Relaxed structures from a DFT study of S on W's site at the 1/2⟨111⟩ screw dislocation in W (Im-3m)

They can include metastable forms and reference structures, such as a clean host or a free molecule. Learned potentials proposed many of the starting structures, and made any amorphous part.

The defect in the dipole's cell (SW692), relaxed in PBEsol with the first 498 atoms held:
693
Lattice="27.0911 -24.573 1.3645 27.0911 24.573 -1.3645 0 0 8.1959" pbc="T T T"
W 27.739 21.22 -1.048
W 14.846 12.286 -0.56
W 38.057 12.286 -0.622
W 18.725 10.058 -0.394
W 34.188 10.056 -0.444
W 18.725 14.513 -0.394
W 34.188 14.516 -0.444
W 18.73 5.598 -0.292
W 22.596 7.825 -0.271
W 30.321 7.82 -0.297
W 26.46 10.053 -0.285
W 22.595 12.285 -0.315
W 30.324 12.285 -0.341
W 26.46 14.517 -0.285
W 22.596 16.746 -0.27
W 30.321 16.75 -0.297
W 30.312 3.35 -0.165
W 26.457 5.587 -0.202
W 26.457 18.983 -0.201
W 30.312 21.222 -0.164
W 18.73 1.13 -0.056
W 9.648 3.382 -0.082
W 22.593 3.359 -0.137
W 26.447 1.117 -0.048
W 26.448 23.455 -0.047
W 9.663 7.834 0.073
W 18.719 -3.354 0.215
W 14.889 -1.138 0.218
W 13.558 5.616 0.33
W 13.552 10.061 0.293
W 4.501 -1.111 0.377
W 36.767 14.515 0.355
W 14.84 -5.6 0.491
W 8.349 1.134 0.536
W 17.436 7.83 0.506
W 17.432 12.285 0.46
W 32.9 12.285 0.502
W 32.897 16.749 0.546
W 38.052 -10.062 0.614
W 4.494 3.365 0.618
W 21.306 10.056 0.584
W 29.036 10.053 0.603
W 25.172 12.285 0.616
W 21.306 14.514 0.584
W 29.035 14.518 0.603
W 13.577 1.143 0.677
W 17.444 3.369 0.681
W 21.307 5.595 0.679
W 29.031 5.586 0.688
W 25.172 7.822 0.658
W 25.172 16.748 0.659
W 29.031 18.985 0.689
W 10.966 -7.831 0.756
W 10.956 -3.378 0.835
W 25.167 3.355 0.781
W 25.166 21.217 0.783
W 21.302 1.125 0.865
W 29.02 1.113 0.852
W 8.365 5.604 0.854
W 7.092 -5.594 1.009
W 29.011 -3.359 1.044
W 17.446 -1.116 1.026
W 25.157 -1.118 0.955
W 25.147 -18.984 1.107
W 25.147 -5.588 1.108
W 21.292 -3.351 1.072
W 12.257 3.415 1.137
W 12.257 7.837 1.137
W 32.874 -18.973 1.198
W 29.008 -16.746 1.177
W 25.144 -14.517 1.191
W 21.28 -12.286 1.248
W 29.009 -12.286 1.222
W 25.144 -10.054 1.192
W 21.283 -7.821 1.204
W 29.009 -7.825 1.177
W 32.874 -5.599 1.199
W 7.067 -1.116 1.246
W 32.879 -14.514 1.3
W 32.879 -10.059 1.301
W 17.422 -5.593 1.263
W 16.141 10.059 1.327
W 35.477 12.286 1.317
W 16.141 14.512 1.328
W 17.416 -10.056 1.35
W 13.556 -3.378 1.437
W 3.211 1.126 1.408
W 16.149 5.603 1.419
W 35.476 16.746 1.351
W 36.758 -12.287 1.467
W 13.547 -7.831 1.515
W 20.017 7.828 1.501
W 23.884 10.054 1.53
W 31.611 10.053 1.461
W 20.015 12.285 1.454
W 27.748 12.285 1.518
W 23.884 14.516 1.531
W 31.611 14.518 1.461
W 10.935 1.141 1.594
W 7.069 3.37 1.591
W 23.882 5.591 1.617
W 27.747 7.82 1.56
W 27.747 16.75 1.561
W 23.882 18.98 1.618
W 31.605 18.983 1.552
W 40.643 -10.062 1.658
W 16.163 1.133 1.737
W 20.019 3.365 1.655
W 27.739 3.351 1.683
W 27.739 21.22 1.684
W 9.673 -5.6 1.781
W 23.876 1.121 1.778
W 27.728 -23.452 1.859
W 20.012 -1.111 1.896
W 27.729 -1.121 1.861
W 10.956 5.617 1.943
W 27.721 -18.98 2.021
W 27.722 -5.591 2.021
W 23.865 -3.352 1.955
W 31.585 -3.365 1.984
W 23.857 -16.751 2.078
W 31.587 -16.744 2.137
W 27.72 -14.516 2.108
W 23.856 -12.286 2.12
W 27.72 -10.055 2.108
W 23.857 -7.821 2.079
W 31.587 -7.828 2.138
W 19.999 -5.588 2.088
W 5.793 -3.355 2.058
W 16.145 -3.365 2.138
W 9.624 -1.138 2.056
W 38.057 12.286 2.11
W 31.589 -12.286 2.185
W 19.993 -10.054 2.177
W 1.929 -1.114 2.218
W 14.85 7.834 2.201
W 14.846 12.286 2.172
W 35.463 -14.513 2.311
W 35.463 -10.06 2.311
W 16.128 -7.826 2.288
W 5.783 1.13 2.329
W 18.725 10.058 2.338
W 34.188 10.056 2.288
W 18.725 14.513 2.338
W 34.188 14.516 2.288
W 14.865 3.382 2.354
W 18.73 5.598 2.44
W 30.321 7.82 2.435
W 26.46 10.053 2.447
W 22.595 12.285 2.417
W 30.324 12.285 2.391
W 26.46 14.517 2.447
W 30.321 16.75 2.435
W 39.348 -12.287 2.501
W 12.256 -10.059 2.502
W 12.257 -5.603 2.502
W 12.258 -1.144 2.499
W 26.457 5.587 2.53
W 22.596 7.825 2.461
W 22.596 16.746 2.462
W 26.457 18.983 2.531
W 9.648 3.382 2.65
W 22.593 3.359 2.595
W 30.312 3.35 2.567
W 30.312 21.222 2.568
W 18.73 1.13 2.676
W 26.447 1.117 2.684
W 26.448 23.455 2.685
W 22.584 -1.114 2.787
W 30.302 -1.126 2.774
W 9.663 7.834 2.805
W 26.437 -21.217 2.856
W 8.368 -3.366 2.867
W 18.719 -3.354 2.947
W 26.438 -3.355 2.857
W 30.297 -18.976 2.959
W 26.432 -16.749 2.979
W 22.568 -14.518 3.035
W 26.432 -12.285 3.023
W 22.568 -10.053 3.035
W 26.432 -7.823 2.98
W 22.573 -5.587 2.95
W 30.297 -5.596 2.959
W 14.889 -1.138 2.95
W 13.552 10.061 3.025
W 34.168 -16.743 3.132
W 30.298 -14.515 3.054
W 18.704 -12.286 3.137
W 30.298 -10.057 3.055
W 18.707 -7.823 3.093
W 34.168 -7.831 3.133
W 4.501 -1.111 3.109
W 13.558 5.616 3.062
W 36.767 14.515 3.087
W 34.172 -12.286 3.178
W 14.84 -5.6 3.223
W 17.436 7.83 3.238
W 17.432 12.285 3.192
W 32.9 12.285 3.234
W 38.052 -14.512 3.345
W 14.837 -10.058 3.283
W 38.052 -10.062 3.346
W 8.349 1.134 3.268
W 21.306 10.056 3.316
W 29.036 10.053 3.335
W 25.172 12.285 3.348
W 21.306 14.514 3.316
W 29.035 14.518 3.335
W 32.897 16.749 3.278
W 13.577 1.143 3.409
W 4.494 3.365 3.35
W 17.444 3.369 3.413
W 21.307 5.595 3.411
W 29.031 5.586 3.42
W 25.172 7.822 3.39
W 25.172 16.748 3.391
W 29.031 18.985 3.421
W 10.966 -7.831 3.488
W 25.167 3.355 3.513
W 25.166 21.217 3.515
W 10.956 -3.378 3.567
W 21.302 1.125 3.597
W 29.02 1.113 3.584
W 8.365 5.604 3.586
W 7.092 -5.594 3.741
W 25.157 -1.118 3.687
W 29.011 -21.213 3.774
W 25.147 -18.984 3.839
W 25.147 -5.588 3.84
W 21.292 -3.351 3.804
W 29.011 -3.359 3.776
W 17.446 -1.116 3.758
W 32.874 -18.973 3.93
W 29.008 -16.746 3.909
W 25.144 -14.517 3.923
W 25.144 -10.054 3.924
W 21.283 -7.821 3.936
W 29.009 -7.825 3.909
W 32.874 -5.599 3.931
W 12.257 3.415 3.869
W 12.257 7.837 3.869
W 32.879 -14.514 4.032
W 21.28 -12.286 3.98
W 29.009 -12.286 3.954
W 32.879 -10.059 4.033
W 17.422 -5.593 3.995
W 7.067 -1.116 3.978
W 35.477 12.286 4.049
W 17.416 -10.056 4.082
W 3.211 1.126 4.14
W 16.141 10.059 4.059
W 16.141 14.512 4.06
W 35.476 16.746 4.083
W 36.758 -12.287 4.199
W 13.547 -7.831 4.247
W 13.556 -3.378 4.169
W 16.149 5.603 4.151
W 20.017 7.828 4.233
W 31.611 10.053 4.193
W 20.015 12.285 4.186
W 31.611 14.518 4.193
W 10.935 1.141 4.326
W 7.069 3.37 4.323
W 23.882 5.591 4.349
W 27.747 7.82 4.292
W 23.884 10.054 4.262
W 27.748 12.285 4.25
W 23.884 14.516 4.263
W 27.747 16.75 4.293
W 31.605 18.983 4.283
W 40.643 -10.062 4.39
W 20.019 3.365 4.387
W 27.739 3.351 4.415
W 23.882 18.98 4.35
W 27.739 21.22 4.416
W 9.673 -5.6 4.513
W 16.163 1.133 4.469
W 23.876 1.121 4.51
W 27.728 -23.452 4.591
W 20.012 -1.111 4.628
W 27.729 -1.121 4.593
W 23.865 -3.352 4.687
W 31.585 -3.365 4.716
W 10.956 5.617 4.675
W 27.721 -18.98 4.753
W 23.857 -16.751 4.81
W 27.72 -14.516 4.84
W 27.72 -10.055 4.84
W 23.857 -7.821 4.811
W 19.999 -5.588 4.82
W 27.722 -5.591 4.753
W 5.793 -3.355 4.79
W 9.624 -1.138 4.788
W 38.057 12.286 4.842
W 31.587 -16.744 4.869
W 23.856 -12.286 4.852
W 31.589 -12.286 4.917
W 19.993 -10.054 4.909
W 31.587 -7.828 4.87
W 16.145 -3.365 4.87
W 14.85 7.834 4.933
W 14.846 12.286 4.904
W 35.463 -14.513 5.043
W 35.463 -10.06 5.043
W 16.128 -7.827 5.02
W 1.929 -1.114 4.95
W 34.188 10.056 5.02
W 34.188 14.516 5.02
W 5.783 1.13 5.061
W 14.865 3.382 5.086
W 18.725 10.058 5.07
W 22.595 12.285 5.149
W 30.324 12.285 5.123
W 18.725 14.513 5.07
W 39.348 -12.287 5.233
W 12.256 -10.059 5.234
W 12.257 -5.603 5.234
W 12.258 -1.144 5.231
W 18.73 5.598 5.172
W 22.596 7.825 5.193
W 30.321 7.82 5.167
W 26.46 10.053 5.179
W 26.46 14.517 5.179
W 22.596 16.746 5.194
W 30.321 16.75 5.167
W 22.593 3.359 5.327
W 30.312 3.35 5.299
W 26.457 5.587 5.262
W 26.457 18.983 5.263
W 30.312 21.222 5.3
W 18.73 1.13 5.408
W 26.447 1.117 5.416
W 9.648 3.382 5.382
W 26.448 23.455 5.417
W 22.584 -1.114 5.519
W 30.302 -1.126 5.506
W 9.663 7.834 5.537
W 26.437 -21.217 5.588
W 8.368 -3.366 5.599
W 26.438 -3.355 5.589
W 30.297 -18.976 5.691
W 26.432 -16.749 5.711
W 26.432 -7.823 5.712
W 22.573 -5.587 5.682
W 30.297 -5.596 5.691
W 18.719 -3.354 5.679
W 14.889 -1.138 5.682
W 22.568 -14.518 5.767
W 30.298 -14.515 5.786
W 26.432 -12.285 5.755
W 22.568 -10.053 5.767
W 30.298 -10.057 5.786
W 18.707 -7.823 5.825
W 4.501 -1.111 5.841
W 13.558 5.616 5.794
W 13.552 10.061 5.757
W 36.767 14.515 5.819
W 34.168 -16.743 5.864
W 18.704 -12.286 5.869
W 34.172 -12.286 5.91
W 34.168 -7.831 5.865
W 17.432 12.285 5.924
W 14.837 -10.058 6.015
W 14.84 -5.6 5.955
W 8.349 1.134 6
W 17.436 7.83 5.97
W 21.306 10.056 6.048
W 32.9 12.285 5.966
W 21.306 14.514 6.048
W 32.897 16.749 6.01
W 38.052 -14.512 6.077
W 38.052 -10.062 6.078
W 13.577 1.143 6.141
W 4.494 3.365 6.082
W 17.444 3.369 6.145
W 21.307 5.595 6.143
W 25.172 7.822 6.122
W 29.036 10.053 6.067
W 25.172 12.285 6.08
W 29.035 14.518 6.067
W 25.172 16.748 6.123
W 10.966 -7.831 6.22
W 25.167 3.355 6.245
W 29.031 5.586 6.152
W 29.031 18.985 6.153
W 25.166 21.217 6.247
W 10.956 -3.378 6.299
W 21.302 1.125 6.329
W 29.02 1.113 6.316
W 8.365 5.604 6.318
W 25.157 -1.118 6.419
W 29.011 -21.213 6.506
W 7.092 -5.594 6.473
W 21.292 -3.351 6.536
W 29.011 -3.359 6.508
W 17.446 -1.116 6.49
W 25.147 -18.984 6.571
W 29.008 -16.746 6.641
W 29.009 -7.825 6.641
W 25.147 -5.588 6.572
W 12.257 3.415 6.601
W 12.257 7.837 6.601
W 32.874 -18.973 6.662
W 25.144 -14.517 6.655
W 21.28 -12.286 6.712
W 29.009 -12.286 6.686
W 25.144 -10.054 6.655
W 21.283 -7.821 6.668
W 17.422 -5.593 6.727
W 32.874 -5.599 6.663
W 7.067 -1.116 6.71
W 32.879 -14.514 6.764
W 17.416 -10.056 6.814
W 32.879 -10.059 6.765
W 16.141 10.059 6.791
W 35.477 12.286 6.781
W 16.141 14.512 6.792
W 35.476 16.746 6.815
W 36.758 -12.287 6.931
W 13.556 -3.378 6.901
W 3.211 1.126 6.872
W 16.149 5.603 6.883
W 31.611 10.053 6.925
W 20.015 12.285 6.918
W 31.611 14.518 6.926
W 13.547 -7.831 6.979
W 20.017 7.828 6.965
W 27.747 7.82 7.024
W 23.884 10.054 6.994
W 27.748 12.285 6.982
W 23.884 14.516 6.995
W 27.747 16.75 7.025
W 31.605 18.983 7.016
W 40.643 -10.062 7.122
W 10.935 1.141 7.058
W 7.069 3.37 7.055
W 20.019 3.365 7.119
W 27.739 3.351 7.147
W 23.882 5.591 7.081
W 23.882 18.98 7.082
W 9.673 -5.6 7.245
W 16.163 1.133 7.201
W 23.876 1.121 7.242
W 27.728 -23.452 7.323
W 27.729 -1.121 7.325
W 23.865 -3.352 7.419
W 31.585 -3.365 7.448
W 20.012 -1.111 7.36
W 10.956 5.617 7.407
W 27.721 -18.98 7.485
W 23.857 -16.751 7.542
W 23.857 -7.821 7.543
W 27.722 -5.591 7.485
W 5.793 -3.355 7.522
W 9.624 -1.138 7.52
W 31.587 -16.744 7.601
W 27.72 -14.516 7.572
W 23.856 -12.286 7.584
W 31.589 -12.286 7.649
W 19.993 -10.054 7.641
W 27.72 -10.055 7.572
W 31.587 -7.828 7.602
W 19.999 -5.588 7.552
W 16.145 -3.365 7.602
W 1.929 -1.114 7.682
W 14.85 7.834 7.665
W 35.463 -14.513 7.775
W 35.463 -10.06 7.775
W 16.128 -7.827 7.752
W 5.783 1.13 7.793
W 14.865 3.382 7.819
W 39.348 -12.287 7.966
W 12.256 -10.059 7.966
W 12.257 -5.603 7.966
W 12.258 -1.144 7.963
W 30.302 -1.126 8.238
W 26.437 -21.217 8.32
W 8.368 -3.366 8.331
W 26.438 -3.355 8.321
W 22.584 -1.114 8.251
W 30.297 -18.976 8.423
W 26.432 -16.749 8.443
W 26.432 -7.823 8.444
W 22.573 -5.587 8.414
W 30.297 -5.596 8.423
W 22.568 -14.518 8.499
W 30.298 -14.515 8.518
W 26.432 -12.285 8.487
W 22.568 -10.053 8.499
W 30.298 -10.057 8.519
W 34.168 -16.743 8.596
W 18.704 -12.286 8.601
W 34.172 -12.286 8.642
W 18.707 -7.823 8.557
W 34.168 -7.831 8.597
W 14.837 -10.058 8.748
W 38.052 -14.512 8.809
W 29.011 -21.213 9.238
W 44.515 5.594 -0.095
W 40.644 3.378 0.12
W 34.163 -3.37 0.225
W 38.052 -1.14 0.23
W 40.638 7.827 0.166
W 47.11 -3.368 0.278
W 43.27 -1.131 0.327
W 50.966 -1.122 0.408
W 36.759 5.597 0.436
W 36.767 10.057 0.361
W 47.083 1.11 0.513
W 32.897 7.822 0.55
W 38.052 -5.605 0.564
W 36.705 1.13 0.702
W 32.884 3.352 0.697
W 47.09 5.588 0.727
W 21.307 18.976 0.675
W 41.939 -7.831 0.827
W 43.273 3.414 0.841
W 43.219 7.823 0.937
W 41.954 -3.369 0.963
W 32.877 -1.132 0.965
W 45.82 -5.6 1.063
W 39.348 10.055 1.146
W 21.282 -16.752 1.206
W 49.683 -3.36 1.225
W 39.338 5.602 1.174
W 36.747 -3.377 1.272
W 45.822 -1.131 1.29
W 39.263 1.14 1.316
W 17.415 -14.519 1.356
W 36.756 -7.83 1.433
W 49.672 1.113 1.417
W 35.476 7.826 1.36
W 13.546 -12.289 1.532
W 35.454 3.362 1.516
W 20.017 16.743 1.499
W 41.985 1.15 1.565
W 45.821 3.36 1.592
W 31.605 5.588 1.554
W 40.646 -5.608 1.678
W 31.592 1.11 1.746
W 44.525 -7.83 1.864
W 35.444 -1.136 1.905
W 41.92 5.6 1.884
W 41.928 10.053 1.928
W 23.863 -21.222 1.953
W 44.532 -3.364 2.024
W 40.678 -1.119 1.99
W 38.057 7.828 2.141
W 19.992 -14.52 2.18
W 35.457 -5.601 2.214
W 48.392 -1.124 2.218
W 38.03 3.382 2.247
W 16.126 -12.288 2.324
W 52.246 1.117 2.319
W 44.54 1.111 2.364
W 48.382 3.345 2.437
W 34.181 5.591 2.387
W 39.348 -7.835 2.495
W 39.348 -3.405 2.472
W 34.159 1.112 2.618
W 44.506 5.585 2.646
W 43.239 -5.6 2.769
W 40.644 3.362 2.833
W 40.638 7.822 2.901
W 22.573 -18.987 2.951
W 34.163 -3.37 2.957
W 47.107 -3.368 3.01
W 38.027 -1.156 2.971
W 18.704 -16.753 3.1
W 43.257 -1.136 3.073
W 50.967 -1.123 3.141
W 36.768 10.056 3.094
W 36.762 5.599 3.17
W 38.045 -5.613 3.295
W 47.097 1.107 3.252
W 32.897 7.822 3.282
W 36.717 1.133 3.435
W 32.884 3.352 3.43
W 21.307 18.975 3.407
W 43.231 3.348 3.542
W 47.087 5.587 3.461
W 41.941 -7.834 3.559
W 41.953 -3.39 3.692
W 32.876 -1.132 3.698
W 43.218 7.817 3.67
W 45.82 -5.601 3.794
W 21.281 -16.753 3.938
W 39.351 5.59 3.907
W 39.347 10.056 3.878
W 36.737 -3.383 4.008
W 49.683 -3.36 3.955
W 45.832 -1.142 4.017
W 39.318 1.13 4.013
W 17.415 -14.519 4.088
W 49.674 1.113 4.149
W 35.476 7.826 4.093
W 36.755 -7.832 4.166
W 35.457 3.361 4.249
W 20.017 16.743 4.231
W 13.547 -12.288 4.264
W 41.992 1.102 4.294
W 45.808 3.35 4.319
W 31.605 5.587 4.286
W 40.646 -5.616 4.412
W 31.594 1.11 4.478
W 44.525 -7.83 4.597
W 35.446 -1.135 4.64
W 41.936 5.58 4.617
W 23.864 -21.221 4.686
W 40.661 -1.183 4.695
W 41.927 10.054 4.659
W 44.53 -3.366 4.762
W 19.992 -14.52 4.912
W 35.457 -5.602 4.948
W 38.06 7.823 4.873
W 48.395 -1.128 4.954
W 38.037 3.379 4.971
W 16.126 -12.288 5.057
W 44.555 1.079 5.082
W 52.246 1.117 5.052
W 34.182 5.59 5.118
W 39.347 -7.837 5.228
W 39.336 -3.418 5.203
W 48.382 3.349 5.169
W 34.163 1.112 5.35
W 44.511 5.578 5.377
W 43.237 -5.601 5.504
W 40.639 3.353 5.554
W 40.638 7.826 5.63
W 22.571 -18.987 5.683
W 34.162 -3.37 5.691
W 47.11 -3.367 5.744
W 38.033 -1.143 5.7
W 18.703 -16.755 5.833
W 43.264 -1.153 5.798
W 36.767 10.056 5.826
W 50.966 -1.122 5.873
W 36.762 5.599 5.903
W 38.048 -5.613 6.034
W 47.105 1.108 5.984
W 32.897 7.822 6.014
W 21.307 18.975 6.139
W 36.734 1.134 6.169
W 32.884 3.351 6.162
W 47.086 5.582 6.192
W 41.939 -7.83 6.293
W 43.196 3.291 6.274
W 41.948 -3.369 6.429
W 32.877 -1.133 6.429
W 43.217 7.819 6.399
W 45.819 -5.599 6.525
W 39.352 5.591 6.635
W 39.348 10.056 6.609
W 21.281 -16.753 6.671
W 36.747 -3.376 6.742
W 49.683 -3.36 6.689
W 39.359 1.161 6.731
W 17.414 -14.52 6.82
W 45.822 -1.132 6.754
W 35.476 7.825 6.825
W 36.755 -7.832 6.899
W 49.67 1.113 6.884
W 13.547 -12.288 6.996
W 45.793 3.34 7.047
W 35.459 3.359 6.978
W 31.605 5.587 7.018
W 20.016 16.744 6.962
W 40.646 -5.603 7.144
W 31.593 1.109 7.21
W 44.525 -7.831 7.328
S 41.83 1.472 7.3
W 41.933 5.592 7.343
W 23.864 -21.221 7.418
W 35.451 -1.136 7.371
W 41.928 10.053 7.391
W 44.539 -3.374 7.496
W 40.745 -1.004 7.478
W 19.992 -14.52 7.643
W 38.058 7.826 7.605
W 35.458 -5.6 7.68
W 48.388 -1.128 7.685
W 38.04 3.372 7.709
W 16.126 -12.288 7.788
W 44.491 1.119 7.833
W 52.247 1.117 7.784
W 34.182 5.59 7.85
W 39.373 -3.36 7.932
W 48.377 3.348 7.899
W 39.347 -7.834 7.959
W 34.158 1.113 8.079
W 43.237 -5.601 8.233
W 22.571 -18.988 8.415
W 18.705 -16.754 8.562
